Relaxed structures: I-42d ZnSnAs2(110) on R-3c AlF3(10-14)

2 cells of ZnSnAs2(110) on 3 of AlF3(10-14), with [1-10] along [3-2-1-1]; the film is strained by +2.5% and +0.3% in the plane and −0.7% along its normal. The learned potential PET-MAD placed the film on the substrate, for up to three pairs of terminations. DFT then relaxed up to 6 Å on each side of the interface, with the rest of the substrate held and the rest of the film rigid, and the same atoms of each slab alone.

The interface (48 Al, 44 As, 144 F, 22 Sn and 22 Zn atoms), relaxed in r2SCAN+rVV10:
280
Lattice="4.7951 6.9255 0 -9.5902 6.9255 0 0 0 56" pbc="T T F"
F -6.472 4.708 6.845
F -1.677 4.708 6.845
F 3.118 4.708 6.845
F -7.95 8.185 6.866
F -3.155 8.185 6.866
F 1.64 8.185 6.866
Al -2.356 4.495 8.33
Al 2.439 4.495 8.33
Al -7.239 7.963 8.335
Al -2.444 7.963 8.335
Al 2.352 7.963 8.335
Al -2.356 11.421 8.33
F -1.898 2.757 8.435
F -7.683 6.22 8.433
F -2.888 6.22 8.433
F 1.907 6.22 8.433
F -6.693 9.682 8.435
F -1.898 9.682 8.435
F -3.872 4.078 9.194
F 0.923 4.078 9.194
F -5.718 7.545 9.194
F -0.922 7.545 9.194
F 3.873 7.545 9.194
F -3.872 11.003 9.194
F -6.195 4.795 9.794
F -1.4 4.795 9.794
F -8.187 8.257 9.803
F -3.392 8.257 9.803
F 1.403 8.257 9.803
F -6.195 11.721 9.794
Al -0.022 0.869 10.761
F -0.504 2.608 10.782
Al -4.774 4.331 10.759
Al 0.021 4.331 10.759
F -4.295 6.071 10.781
F 0.501 6.071 10.781
Al -4.818 7.795 10.761
Al -0.022 7.795 10.761
F -5.299 9.534 10.782
F -0.504 9.534 10.782
Al -4.774 11.257 10.759
F -4.295 12.996 10.781
F -3.325 3.912 11.727
F 1.47 3.912 11.727
F -6.269 7.375 11.726
F -1.473 7.375 11.726
F 3.322 7.375 11.726
F -3.325 10.837 11.727
F -5.729 4.591 12.275
F -0.934 4.591 12.275
F -8.658 8.054 12.278
F -3.863 8.054 12.278
F 0.932 8.054 12.278
F -5.729 11.517 12.275
F -1.913 2.445 13.255
Al -2.398 4.176 13.255
Al 2.398 4.176 13.255
F -7.677 5.907 13.255
F -2.882 5.907 13.255
F 1.913 5.907 13.255
Al -7.193 7.639 13.255
Al -2.398 7.639 13.255
Al 2.398 7.639 13.255
F -6.708 9.37 13.255
F -1.913 9.37 13.255
Al -2.398 11.101 13.255
F -3.839 3.769 14.25
F 0.956 3.769 14.25
F -5.752 7.232 14.25
F -0.956 7.232 14.25
F 3.839 7.232 14.25
F -3.839 10.695 14.25
F -1.441 4.44 14.754
F -8.149 7.903 14.754
F -3.354 7.903 14.754
F 1.441 7.903 14.754
F -6.236 11.366 14.754
F -1.441 11.366 14.754
Al 0 0.571 15.749
F -0.484 2.302 15.749
Al -4.795 4.033 15.749
Al 0 4.033 15.749
F -4.311 5.765 15.749
F 0.485 5.765 15.749
Al -4.795 7.496 15.749
Al 0 7.496 15.749
F -5.28 9.227 15.749
F -0.484 9.228 15.749
Al -4.795 10.959 15.749
F -4.311 12.69 15.749
F -3.354 3.627 16.744
F 1.441 3.627 16.744
F -6.236 7.089 16.744
F -1.441 7.089 16.744
F 3.354 7.089 16.744
F -3.354 10.552 16.744
F -5.752 4.298 17.248
F -0.956 4.298 17.248
F -8.634 7.76 17.248
F -3.839 7.76 17.248
F 0.957 7.76 17.248
F -5.752 11.223 17.248
F -1.913 2.159 18.244
Al -2.398 3.891 18.244
Al 2.398 3.891 18.244
F -7.677 5.622 18.244
F -2.882 5.622 18.244
F 1.913 5.622 18.244
Al -7.193 7.354 18.244
Al -2.398 7.354 18.244
Al 2.398 7.354 18.244
F -6.708 9.085 18.244
F -1.913 9.085 18.244
Al -2.398 10.816 18.244
F -3.839 3.484 19.239
F 0.957 3.484 19.239
F -5.752 6.947 19.239
F -0.956 6.947 19.239
F 3.839 6.947 19.239
F -3.839 10.409 19.239
F -1.441 4.155 19.743
F -8.149 7.618 19.743
F -3.354 7.618 19.743
F 1.441 7.618 19.743
F -6.236 11.08 19.743
F -1.441 11.08 19.743
Al 0 0.285 20.738
F -0.484 2.017 20.738
Al -4.795 3.748 20.738
Al 0 3.748 20.738
F -4.311 5.479 20.738
F 0.484 5.479 20.738
Al -4.795 7.211 20.738
Al 0 7.211 20.738
F -5.28 8.942 20.738
F -0.485 8.942 20.738
Al -4.795 10.674 20.738
F -4.311 12.405 20.738
F -3.324 10.249 21.637
F -1.469 6.785 21.665
F -3.372 3.341 21.776
F 1.447 3.362 21.779
F -6.213 6.806 21.756
F 3.35 6.823 21.772
F -8.621 7.5 22.234
F -3.825 7.467 22.215
F -0.975 10.963 22.217
F -0.962 3.994 22.256
F 0.934 7.465 22.263
F -5.732 10.947 22.252
Al -7.187 7.071 23.234
Al -2.356 7.081 23.181
F -1.884 8.826 23.167
Al -2.463 10.535 23.15
F -2.933 12.284 23.167
F -1.96 1.858 23.279
Al -2.39 3.603 23.266
Al 2.462 3.6 23.31
F -2.855 5.335 23.269
F 1.919 5.316 23.292
Al 2.347 7.053 23.293
F -6.661 8.789 23.251
F -0.88 6.699 24.093
F -3.919 10.112 24.066
F -3.808 3.199 24.327
F 1.023 3.17 24.308
F -5.812 6.636 24.334
F 3.809 6.628 24.268
F -3.338 7.414 24.633
F -1.559 10.888 24.636
F -8.139 7.344 24.742
F -1.435 3.792 24.794
F 1.422 7.268 24.852
F -6.171 10.759 24.852
F -4.341 5.199 25.614
F -0.501 8.692 25.633
Al -0.213 10.442 25.601
Al -4.646 6.963 25.675
F -4.188 12.097 25.695
Al -4.763 13.792 25.672
F -0.413 1.687 25.808
Al 0.031 3.431 25.758
F 0.373 5.178 25.78
Al -0.165 6.898 25.767
F -5.338 8.592 25.759
Al -4.576 10.283 25.778
F -1.797 6.412 26.31
F -3.092 9.689 26.353
F 1.137 3.218 27.035
F 3.719 6.566 26.975
F -0.671 10.649 27.209
F -4.102 6.997 27.296
As -2.282 3.631 28.112
As -7.363 7.01 28.087
As 0.194 7.269 28.316
As -5.284 10.501 28.314
Sn -2.209 6.247 28.532
Zn -7.45 9.344 28.719
Zn 0.244 9.648 28.778
Sn -4.813 13.003 28.875
Zn -6.22 6.304 30.204
Sn -3.703 9.641 30.26
As -1.281 10.73 30.331
Sn -1.333 2.853 30.432
As 1.088 3.776 30.41
Zn 1.05 6.262 30.357
As -3.842 7.022 30.457
As 3.319 7.145 30.681
As -7.36 7.081 32.311
As -0.237 7.066 32.336
Zn -2.585 6.275 32.452
Sn -7.294 9.722 32.495
Sn -0.181 9.716 32.469
As -4.831 10.663 32.464
Zn -4.883 13.166 32.526
As -2.543 3.785 32.558
As -3.705 7.238 34.41
As 3.488 7.238 34.41
Zn -1.361 2.814 34.5
Sn -6.15 6.271 34.502
Sn 1.043 6.271 34.502
Zn -3.759 9.739 34.5
As 0.975 3.619 34.598
As -1.423 10.545 34.598
As -2.62 3.618 36.462
As -5.018 10.543 36.462
Sn -2.553 6.27 36.56
As -7.302 7.24 36.65
As -0.109 7.24 36.65
Zn -7.354 9.741 36.559
Zn -0.161 9.741 36.559
Sn -4.951 13.195 36.56
As 1.09 3.775 38.52
As -1.307 10.701 38.52
Sn -1.355 2.808 38.611
Zn -6.156 6.277 38.61
Zn 1.036 6.277 38.61
Sn -3.752 9.734 38.611
As -3.82 7.082 38.708
As 3.372 7.082 38.708
As -7.415 7.081 40.571
As -0.222 7.081 40.571
Zn -2.559 6.278 40.668
Sn -7.348 9.732 40.669
Sn -0.156 9.732 40.669
Zn -4.956 13.204 40.668
As -2.507 3.777 40.759
As -4.904 10.703 40.759
As -3.705 7.238 42.629
As 3.488 7.238 42.629
Zn -1.361 2.814 42.719
Sn -6.15 6.271 42.72
Sn 1.043 6.271 42.72
Zn -3.759 9.739 42.719
As 0.975 3.619 42.817
As -1.423 10.545 42.817
As -2.611 3.605 44.664
As -5.009 10.53 44.664
Sn -2.556 6.258 44.769
Zn -7.347 9.737 44.758
Zn -0.154 9.737 44.758
Sn -4.953 13.184 44.769
As -7.297 7.233 44.884
As -0.104 7.233 44.884
As 1.086 3.833 46.717
As -1.312 10.758 46.717
Sn -1.328 2.797 46.834
Sn -3.726 9.722 46.834
As -3.844 7.074 46.909
As 3.349 7.074 46.909
Zn -6.224 6.337 46.955
Zn 0.969 6.337 46.955
Zn -2.191 6.101 48.405
Sn -7.066 9.441 48.426
Sn 0.127 9.441 48.426
Zn -4.588 13.026 48.405
As -2.413 3.676 49.052
As -7.245 7.007 49.109
As -0.052 7.007 49.109
As -4.811 10.602 49.052

The strained slab of I-42d ZnSnAs2(110) alone (44 As, 22 Sn and 22 Zn atoms), relaxed in r2SCAN+rVV10:
88
Lattice="4.7951 6.9255 0 -9.5902 6.9255 0 0 0 34.56" pbc="T T F"
As -2.499 3.573 6.832
As -7.152 7.125 6.768
As 0.041 7.125 6.768
As -4.896 10.498 6.832
Sn -2.171 6.102 7.472
Zn -7.048 9.441 7.502
Zn 0.144 9.441 7.503
Sn -4.569 13.028 7.472
Zn -6.248 6.31 8.938
Zn 0.945 6.31 8.939
Sn -1.332 2.796 9.045
As 1.1 3.802 8.976
Sn -3.73 9.722 9.045
As -1.298 10.727 8.976
As -3.881 7.077 9.162
As 3.311 7.077 9.162
As -7.409 7.091 11.003
As -0.217 7.09 11.003
Zn -2.558 6.263 11.133
Sn -7.34 9.745 11.127
Sn -0.148 9.745 11.127
Zn -4.955 13.188 11.133
As -2.491 3.772 11.208
As -4.888 10.698 11.208
As -3.706 7.246 13.075
As 3.487 7.246 13.075
Zn -1.362 2.821 13.165
Sn -6.151 6.279 13.166
Sn 1.042 6.279 13.166
Zn -3.76 9.747 13.165
As 0.974 3.627 13.263
As -1.424 10.552 13.263
As -2.621 3.626 15.126
As -5.018 10.551 15.126
Sn -2.554 6.277 15.224
Zn -7.355 9.748 15.223
Zn -0.162 9.748 15.223
Sn -4.952 13.203 15.224
As -7.303 7.247 15.314
As -0.11 7.247 15.314
As 1.089 3.783 17.184
As -1.308 10.708 17.184
Sn -1.356 2.816 17.275
Zn -6.157 6.284 17.274
Zn 1.035 6.284 17.274
Sn -3.753 9.741 17.275
As -3.821 7.09 17.372
As 3.371 7.09 17.372
As -7.416 7.088 19.236
As -0.223 7.088 19.236
Zn -2.56 6.286 19.332
Sn -7.349 9.74 19.333
Sn -0.157 9.74 19.333
Zn -4.957 13.211 19.332
As -2.508 3.785 19.423
As -4.905 10.71 19.423
As -3.706 7.246 21.293
As 3.487 7.246 21.293
Zn -1.362 2.821 21.383
Sn -6.151 6.279 21.385
Sn 1.042 6.279 21.385
Zn -3.76 9.747 21.383
As 0.974 3.627 21.481
As -1.424 10.552 21.481
As -2.612 3.612 23.328
As -5.01 10.538 23.328
Sn -2.556 6.266 23.433
Zn -7.348 9.745 23.423
Zn -0.155 9.745 23.423
Sn -4.954 13.191 23.433
As -7.298 7.24 23.548
As -0.105 7.24 23.548
As 1.085 3.84 25.381
As -1.313 10.766 25.381
Sn -1.329 2.804 25.498
Sn -3.727 9.73 25.498
Zn -6.225 6.344 25.619
Zn 0.968 6.344 25.619
As -3.845 7.082 25.573
As 3.348 7.082 25.573
Zn -2.192 6.108 27.069
Sn -7.067 9.449 27.091
Sn 0.126 9.449 27.091
Zn -4.589 13.034 27.069
As -2.414 3.684 27.716
As -4.812 10.609 27.716
As -7.245 7.015 27.773
As -0.053 7.015 27.773

The interface (48 Al, 44 As, 144 F, 22 Sn and 22 Zn atoms), relaxed in r2SCAN+rVV10:
280
Lattice="4.7951 6.9255 0 -9.5902 6.9255 0 0 0 56" pbc="T T F"
F -7.52 8.033 6.745
F -2.725 8.033 6.745
F 2.07 8.033 6.745
F -6.388 4.782 6.982
F -1.593 4.782 6.982
F 3.202 4.782 6.982
Al -2.384 4.502 8.413
Al 2.411 4.502 8.413
Al -7.21 7.926 8.356
Al -2.415 7.926 8.356
Al 2.38 7.926 8.356
Al -2.384 11.427 8.413
F -1.961 2.754 8.476
F -7.77 6.205 8.496
F -2.975 6.205 8.496
F 1.82 6.205 8.496
F -6.757 9.68 8.476
F -1.961 9.68 8.476
F -3.915 4.073 9.25
F 0.88 4.073 9.25
F -3.915 10.998 9.25
F -5.715 7.532 9.251
F -0.92 7.532 9.251
F 3.875 7.532 9.251
F -8.21 8.252 9.803
F -3.415 8.252 9.803
F 1.381 8.252 9.803
F -6.23 4.785 9.882
F -1.435 4.785 9.882
F -6.23 11.711 9.882
Al -0.018 0.862 10.815
F -0.512 2.594 10.834
Al -4.783 4.321 10.826
Al 0.012 4.321 10.826
F -4.305 6.06 10.848
F 0.49 6.06 10.848
Al -4.813 7.787 10.815
Al -0.018 7.787 10.815
F -5.307 9.52 10.834
F -0.512 9.52 10.834
Al -4.783 11.247 10.826
F -4.305 12.986 10.848
F -3.314 3.909 11.784
F 1.481 3.909 11.784
F -6.276 7.38 11.783
F -1.481 7.38 11.783
F 3.314 7.38 11.783
F -3.314 10.834 11.784
F -5.738 4.587 12.339
F -0.943 4.587 12.339
F -8.633 8.061 12.313
F -3.838 8.061 12.313
F 0.957 8.061 12.313
F -5.738 11.512 12.339
F -1.913 2.445 13.319
Al -2.398 4.176 13.319
Al 2.398 4.176 13.319
F -7.677 5.907 13.319
F -2.882 5.907 13.319
F 1.913 5.907 13.319
Al -7.193 7.639 13.319
Al -2.398 7.639 13.319
Al 2.398 7.639 13.319
F -6.708 9.37 13.319
F -1.913 9.37 13.319
Al -2.398 11.101 13.319
F -3.839 3.769 14.314
F 0.956 3.769 14.314
F -5.752 7.232 14.314
F -0.956 7.232 14.314
F 3.839 7.232 14.314
F -3.839 10.695 14.314
F -1.441 4.44 14.818
F -8.149 7.903 14.818
F -3.354 7.903 14.818
F 1.441 7.903 14.818
F -6.236 11.366 14.818
F -1.441 11.366 14.818
Al 0 0.571 15.813
F -0.484 2.302 15.813
Al -4.795 4.033 15.813
Al 0 4.033 15.813
F -4.311 5.765 15.813
F 0.485 5.765 15.813
Al -4.795 7.496 15.813
Al 0 7.496 15.813
F -5.28 9.227 15.813
F -0.484 9.228 15.813
Al -4.795 10.959 15.813
F -4.311 12.69 15.813
F -3.354 3.627 16.809
F 1.441 3.627 16.809
F -6.236 7.089 16.809
F -1.441 7.089 16.809
F 3.354 7.089 16.809
F -3.354 10.552 16.809
F -5.752 4.298 17.313
F -0.956 4.298 17.313
F -8.634 7.76 17.313
F -3.839 7.76 17.313
F 0.957 7.76 17.313
F -5.752 11.223 17.313
F -1.913 2.159 18.308
Al -2.398 3.891 18.308
Al 2.398 3.891 18.308
F -7.677 5.622 18.308
F -2.882 5.622 18.308
F 1.913 5.622 18.308
Al -7.193 7.354 18.308
Al -2.398 7.354 18.308
Al 2.398 7.354 18.308
F -6.708 9.085 18.308
F -1.913 9.085 18.308
Al -2.398 10.816 18.308
F -3.839 3.484 19.303
F 0.957 3.484 19.303
F -5.752 6.947 19.303
F -0.956 6.947 19.303
F 3.839 6.947 19.303
F -3.839 10.409 19.303
F -1.441 4.155 19.807
F -8.149 7.618 19.807
F -3.354 7.618 19.807
F 1.441 7.618 19.807
F -6.236 11.08 19.807
F -1.441 11.08 19.807
Al 0 0.285 20.802
F -0.484 2.017 20.802
Al -4.795 3.748 20.802
Al 0 3.748 20.802
F -4.311 5.479 20.802
F 0.484 5.479 20.802
Al -4.795 7.211 20.802
Al 0 7.211 20.802
F -5.28 8.942 20.802
F -0.485 8.942 20.802
Al -4.795 10.674 20.802
F -4.311 12.405 20.802
F -1.466 6.781 21.728
F -3.322 10.248 21.702
F -3.366 3.335 21.832
F -6.205 6.817 21.848
F 3.342 6.825 21.824
F 1.429 3.345 21.866
F -0.961 3.992 22.316
F -8.627 7.506 22.311
F -3.823 7.472 22.284
F 0.929 7.478 22.325
F -5.74 10.933 22.319
F -0.969 10.954 22.283
Al -2.356 7.074 23.244
F -1.881 8.818 23.242
Al -2.46 10.53 23.215
F -2.918 12.286 23.229
F -1.947 1.852 23.349
Al -2.385 3.6 23.317
F -2.855 5.33 23.31
Al -7.192 7.075 23.324
Al 2.339 7.051 23.337
F -6.688 8.795 23.335
Al 2.455 3.607 23.388
F 1.9 5.317 23.354
F -0.866 6.683 24.145
F -3.93 10.106 24.102
F 3.804 6.606 24.282
F -3.812 3.194 24.352
F 1.024 3.197 24.413
F -5.822 6.638 24.43
F -3.339 7.393 24.689
F -1.528 10.893 24.689
F -1.436 3.815 24.841
F -8.161 7.355 24.837
F 1.435 7.235 24.917
F -6.161 10.782 24.91
Al -0.181 10.449 25.641
F -4.328 5.184 25.683
F -0.401 8.694 25.746
F -4.162 12.107 25.731
Al -4.82 13.768 25.702
F -0.434 1.686 25.826
Al -0.017 3.418 25.843
Al -0.155 6.886 25.806
Al -4.632 6.968 25.767
F -5.309 8.61 25.802
Al -4.541 10.281 25.838
F 0.364 5.158 25.914
F -3.025 9.691 26.344
F -1.732 6.502 26.415
F 1.151 3.145 27.105
F 3.788 6.587 27.057
F -0.622 10.629 27.287
F -4.143 6.965 27.38
As -2.023 3.764 28.225
As -7.307 6.961 28.243
As 0.077 7.202 28.439
As -4.946 10.642 28.364
Zn -2.256 6.185 28.565
Sn -7.177 9.507 28.837
Sn 0.498 9.732 28.937
Zn -4.762 12.998 28.885
Zn -3.659 9.716 30.261
Zn -1.28 2.961 30.431
Sn -5.996 6.267 30.437
As -3.545 7.244 30.37
Sn 1.291 6.259 30.542
As 3.656 7.362 30.527
As -1.295 10.558 30.62
As 1.05 3.635 30.754
As -4.791 10.571 32.387
As -2.507 3.665 32.465
Sn -2.424 6.31 32.55
As -7.106 7.266 32.622
As 0.031 7.252 32.636
Zn -0.037 9.745 32.596
Zn -7.125 9.759 32.619
Sn -4.755 13.224 32.6
As 1.24 3.814 34.517
As -1.157 10.739 34.517
Sn -1.205 2.847 34.609
Zn -6.007 6.315 34.607
Zn 1.186 6.315 34.607
Sn -3.603 9.772 34.609
As -3.671 7.121 34.705
As 3.522 7.121 34.705
As -7.266 7.119 36.569
As -0.073 7.119 36.569
Zn -2.409 6.317 36.666
Sn -7.199 9.771 36.667
Sn -0.006 9.771 36.667
Zn -4.807 13.242 36.666
As -2.357 3.816 36.757
As -4.755 10.741 36.757
As -3.555 7.277 38.627
As 3.638 7.277 38.627
Zn -1.212 2.853 38.717
Sn -6 6.309 38.718
Sn 1.192 6.309 38.718
Zn -3.609 9.778 38.717
As 1.124 3.658 38.815
As -1.273 10.584 38.815
As -2.47 3.657 40.678
As -4.868 10.582 40.678
Sn -2.404 6.308 40.776
Zn -7.204 9.78 40.775
Zn -0.011 9.78 40.775
Sn -4.801 13.234 40.776
As -7.152 7.279 40.866
As 0.04 7.279 40.866
As 1.24 3.814 42.736
As -1.157 10.739 42.736
Sn -1.205 2.847 42.827
Zn -6.007 6.315 42.826
Zn 1.186 6.315 42.826
Sn -3.603 9.772 42.827
As -3.671 7.121 42.924
As 3.522 7.121 42.924
As -7.257 7.106 44.771
As -0.064 7.106 44.771
Zn -2.402 6.313 44.865
Sn -7.201 9.76 44.876
Sn -0.008 9.76 44.876
Zn -4.8 13.239 44.865
As -2.353 3.809 44.991
As -4.75 10.734 44.991
As -3.56 7.334 46.824
As 3.633 7.334 46.824
Sn -5.974 6.298 46.941
Sn 1.219 6.298 46.941
As 1.101 3.65 47.016
As -1.297 10.575 47.016
Zn -1.279 2.913 47.062
Zn -3.677 9.838 47.062
Sn -2.121 6.017 48.533
Zn -6.836 9.602 48.512
Zn 0.356 9.602 48.512
Sn -4.519 12.943 48.533
As -2.3 3.583 49.216
As -7.059 7.178 49.158
As 0.134 7.178 49.158
As -4.697 10.509 49.216

The interface (48 Al, 44 As, 144 F, 22 Sn and 22 Zn atoms), relaxed in r2SCAN+rVV10:
280
Lattice="4.7951 6.9255 0 -9.5902 6.9255 0 0 0 56" pbc="T T F"
F -1.966 4.644 6.771
F 2.829 4.644 6.771
F -7.792 8.148 6.834
F -2.997 8.148 6.834
F 1.798 8.148 6.834
F -1.966 11.57 6.771
Al -2.4 4.487 8.343
Al 2.395 4.487 8.343
Al -2.4 11.413 8.343
Al -7.208 7.962 8.358
Al -2.413 7.962 8.358
Al 2.382 7.962 8.358
F -1.89 2.762 8.475
F -7.676 6.228 8.479
F -2.881 6.228 8.479
F 1.914 6.228 8.479
F -6.686 9.688 8.475
F -1.89 9.688 8.475
F -3.899 4.067 9.21
F 0.896 4.067 9.21
F -5.689 7.54 9.208
F -0.893 7.54 9.208
F 3.902 7.54 9.208
F -3.899 10.992 9.21
F -6.201 4.794 9.789
F -1.406 4.794 9.789
F -8.18 8.264 9.816
F -3.385 8.264 9.816
F 1.41 8.264 9.816
F -6.201 11.719 9.789
Al -0.01 0.865 10.777
F -0.499 2.599 10.807
Al -4.788 4.33 10.772
Al 0.007 4.33 10.772
F -4.29 6.067 10.795
F 0.505 6.067 10.795
Al -4.806 7.79 10.777
Al -0.011 7.79 10.777
F -5.294 9.525 10.807
F -0.499 9.525 10.807
Al -4.788 11.255 10.772
F -4.29 12.992 10.795
F -3.332 3.915 11.747
F 1.463 3.915 11.747
F -6.263 7.362 11.739
F -1.468 7.362 11.739
F 3.327 7.362 11.739
F -3.332 10.84 11.747
F -5.745 4.593 12.281
F -0.95 4.593 12.281
F -8.654 8.051 12.29
F -3.859 8.051 12.29
F 0.936 8.051 12.29
F -5.745 11.519 12.281
F -1.913 2.445 13.268
Al -2.398 4.176 13.268
Al 2.398 4.176 13.268
F -7.677 5.907 13.268
F -2.882 5.907 13.268
F 1.913 5.907 13.268
Al -7.193 7.639 13.268
Al -2.398 7.639 13.268
Al 2.398 7.639 13.268
F -6.708 9.37 13.268
F -1.913 9.37 13.268
Al -2.398 11.101 13.268
F -3.839 3.769 14.264
F 0.956 3.769 14.264
F -5.752 7.232 14.264
F -0.956 7.232 14.264
F 3.839 7.232 14.264
F -3.839 10.695 14.264
F -1.441 4.44 14.768
F -8.149 7.903 14.768
F -3.354 7.903 14.768
F 1.441 7.903 14.768
F -6.236 11.366 14.768
F -1.441 11.366 14.768
Al 0 0.571 15.763
F -0.484 2.302 15.763
Al -4.795 4.033 15.763
Al 0 4.033 15.763
F -4.311 5.765 15.763
F 0.485 5.765 15.763
Al -4.795 7.496 15.763
Al 0 7.496 15.763
F -5.28 9.227 15.763
F -0.484 9.228 15.763
Al -4.795 10.959 15.763
F -4.311 12.69 15.763
F -3.354 3.627 16.758
F 1.441 3.627 16.758
F -6.236 7.089 16.758
F -1.441 7.089 16.758
F 3.354 7.089 16.758
F -3.354 10.552 16.758
F -5.752 4.298 17.262
F -0.956 4.298 17.262
F -8.634 7.76 17.262
F -3.839 7.76 17.262
F 0.957 7.76 17.262
F -5.752 11.223 17.262
F -1.913 2.159 18.257
Al -2.398 3.891 18.257
Al 2.398 3.891 18.257
F -7.677 5.622 18.257
F -2.882 5.622 18.257
F 1.913 5.622 18.257
Al -7.193 7.354 18.257
Al -2.398 7.354 18.257
Al 2.398 7.354 18.257
F -6.708 9.085 18.257
F -1.913 9.085 18.257
Al -2.398 10.816 18.257
F -3.839 3.484 19.252
F 0.957 3.484 19.252
F -5.752 6.947 19.252
F -0.956 6.947 19.252
F 3.839 6.947 19.252
F -3.839 10.409 19.252
F -1.441 4.155 19.756
F -8.149 7.618 19.756
F -3.354 7.618 19.756
F 1.441 7.618 19.756
F -6.236 11.08 19.756
F -1.441 11.08 19.756
Al 0 0.285 20.751
F -0.484 2.017 20.751
Al -4.795 3.748 20.751
Al 0 3.748 20.751
F -4.311 5.479 20.751
F 0.484 5.479 20.751
Al -4.795 7.211 20.751
Al 0 7.211 20.751
F -5.28 8.942 20.751
F -0.485 8.942 20.751
Al -4.795 10.674 20.751
F -4.311 12.405 20.751
F -3.334 10.242 21.698
F -3.399 3.349 21.818
F 1.432 3.334 21.77
F -6.234 6.813 21.766
F -1.396 6.774 21.794
F 3.377 6.792 21.761
F 0.992 7.48 22.185
F -0.967 10.964 22.231
F -0.978 3.998 22.288
F -8.652 7.489 22.254
F -3.822 7.462 22.253
F -5.74 10.934 22.253
F 1.916 5.319 23.244
Al -7.243 7.054 23.248
Al 2.402 7.067 23.248
F -1.86 8.796 23.192
Al -2.402 10.52 23.216
F -2.925 12.251 23.191
F -1.914 1.891 23.27
Al -2.452 3.6 23.325
Al 2.428 3.604 23.255
F -2.878 5.355 23.303
Al -2.367 7.086 23.259
F -6.71 8.783 23.253
F -3.876 10.043 24.12
F 1.029 3.156 24.312
F -5.833 6.572 24.275
F 3.785 6.674 24.32
F -3.816 3.224 24.449
F -1.074 6.715 24.439
F 1.282 7.383 24.559
F -3.342 7.451 24.744
F -1.469 10.796 24.698
F -8.164 7.304 24.768
F -6.237 10.797 24.778
F -1.479 3.858 24.853
Al -4.752 6.97 25.598
F -5.441 8.614 25.607
F -4.229 12.039 25.637
Al -0.001 3.462 25.683
F 0.436 5.22 25.672
F -4.289 5.265 25.669
Al -4.744 10.327 25.674
F -0.418 1.719 25.782
Al 0.071 6.999 25.82
Al -4.783 13.784 25.84
Al -4.968 3.589 25.931
F -0.471 8.739 25.909
F -3.434 9.796 26.63
F 1.47 7.286 26.864
F 3.664 6.365 26.972
F -1.23 11.075 27.162
F 0.305 3.456 27.34
F -4.597 7.039 27.301
As -8.153 6.781 28.149
As -3.27 3.314 28.154
As -1.183 6.658 28.208
As -5.638 10.409 28.292
Zn -3.274 11.286 28.532
Zn -1.06 4.311 28.787
Sn -5.943 7.876 28.81
Sn 1.097 7.731 28.875
Zn 0.352 0.625 30.208
Sn -4.548 4.201 30.307
Zn -2.187 7.591 30.285
As -2.158 10.082 30.299
As 0.209 3.125 30.44
Sn 2.594 4.232 30.388
As -4.484 6.815 30.636
As 2.793 6.84 30.587
As -8.107 6.789 32.317
As -0.903 6.809 32.315
Sn -3.343 11.064 32.437
As -3.424 3.212 32.501
Sn -0.982 4.167 32.503
Zn -5.803 7.637 32.54
Zn 1.436 7.644 32.506
As -5.808 10.133 32.514
As -4.598 6.641 34.414
As 2.595 6.641 34.414
Sn 0.245 0.682 34.505
Zn -4.543 4.139 34.504
Zn 2.649 4.139 34.504
Sn -2.152 7.608 34.505
As 0.313 3.334 34.602
As -2.084 10.259 34.602
As -3.285 3.335 36.465
As -5.682 10.261 36.465
Zn -0.948 4.138 36.562
Sn -5.749 7.609 36.563
Sn 1.444 7.609 36.563
Zn -3.346 11.063 36.562
As -8.193 6.639 36.653
As -1 6.639 36.653
As 0.197 3.178 38.523
As -2.2 10.103 38.523
Zn 0.252 0.676 38.613
Sn -4.55 4.145 38.614
Sn 2.643 4.145 38.614
Zn -2.146 7.602 38.613
As -4.482 6.796 38.711
As 2.711 6.796 38.711
As -8.08 6.798 40.575
As -0.887 6.798 40.575
Sn -0.954 4.146 40.672
Zn -5.744 7.601 40.671
Zn 1.449 7.601 40.671
Sn -3.351 11.072 40.672
As -3.398 3.176 40.763
As -5.796 10.101 40.763
As -4.598 6.641 42.632
As 2.595 6.641 42.632
Sn 0.245 0.682 42.724
Zn -4.543 4.139 42.722
Zn 2.649 4.139 42.722
Sn -2.152 7.608 42.724
As 0.313 3.334 42.82
As -2.084 10.259 42.82
As -3.293 3.348 44.667
As -5.691 10.274 44.667
Zn -0.955 4.141 44.762
Sn -5.747 7.62 44.773
Sn 1.446 7.62 44.773
Zn -3.353 11.067 44.762
As -8.198 6.646 44.887
As -1.005 6.646 44.887
As 0.202 3.12 46.72
As -2.195 10.046 46.72
Sn -4.576 4.156 46.838
Sn 2.616 4.156 46.838
As -4.458 6.805 46.913
As 2.735 6.805 46.913
Zn 0.319 0.616 46.958
Zn -2.078 7.542 46.958
Sn -1.236 4.437 48.43
Zn -6.112 7.778 48.408
Zn 1.081 7.778 48.408
Sn -3.634 11.363 48.43
As -3.491 3.277 49.055
As -8.251 6.871 49.113
As -1.058 6.871 49.113
As -5.889 10.202 49.055
